Relaxed structures from a DFT study of the gas-phase protolysis AlCl3 + H2O2 → Al(OOH)Cl2 + HCl

They can include metastable forms and fragments. Learned potentials proposed many of the starting structures.

A free molecule (2 H and 2 O atoms, singlet), relaxed in ωB97X-D3(BJ):
4
pbc="F F F"
O -0.406 -0.146 0.627
H 0.36 -0.597 1.014
O -0.033 -0.105 -0.753
H 0.08 0.848 -0.888

The reactants' complex (1 Al, 3 Cl, 2 H and 2 O atoms, singlet), relaxed in ωB97X-D3(BJ):
8
pbc="F F F"
Al -0.058 -0.747 0.734
Cl 0.67 0.965 1.758
Cl -1.999 -1.331 1.202
Cl 1.368 -2.193 0.208
O -0.433 1.475 -1.088
H -0.08 1.775 -0.217
O -0.144 0.083 -1.041
H 0.676 -0.027 -1.556
